Relaxed structures: Fm-3m Ni(111) on P63mc CdSe(10-10)

6 cells of Ni(111) on 1 of CdSe(10-10), with [1-21] along [1-210]; the film is strained by +1.9% and −4.2% in the plane and +1.3% along its normal. The learned potential PET-MAD placed the film on the substrate, for up to three pairs of terminations. DFT then relaxed up to 6 Å on each side of the interface, with the rest of the substrate held and the rest of the film rigid, and the same atoms of each slab alone.

The strained slab of Fm-3m Ni(111) alone (Ni36), relaxed in r2SCAN+rVV10:
36
Lattice="4.3285 0 0 0 7.0487 0 0 0 24" pbc="T T F"
Ni 3.57 1.04 6.989
Ni 1.406 2.215 6.989
Ni 3.57 3.39 6.989
Ni 1.406 4.565 6.989
Ni 3.57 5.74 6.989
Ni 1.406 6.914 6.989
Ni 0.65 1.04 8.985
Ni 2.814 2.215 8.985
Ni 0.65 3.39 8.985
Ni 2.814 4.565 8.985
Ni 0.65 5.74 8.985
Ni 2.814 6.914 8.985
Ni 2.077 1.04 10.993
Ni 4.241 2.215 10.993
Ni 2.077 3.39 10.993
Ni 4.241 4.565 10.993
Ni 2.077 5.74 10.993
Ni 4.241 6.914 10.993
Ni 3.516 1.04 13.014
Ni 1.352 2.215 13.014
Ni 3.516 3.39 13.014
Ni 1.352 4.565 13.014
Ni 3.516 5.74 13.014
Ni 1.352 6.914 13.014
Ni 0.631 1.04 15.043
Ni 2.795 2.215 15.043
Ni 0.631 3.39 15.043
Ni 2.795 4.565 15.043
Ni 0.631 5.74 15.043
Ni 2.795 6.914 15.043
Ni 2.074 1.04 17.071
Ni 4.238 2.215 17.071
Ni 2.074 3.39 17.071
Ni 4.238 4.565 17.071
Ni 2.074 5.74 17.071
Ni 4.238 6.914 17.071
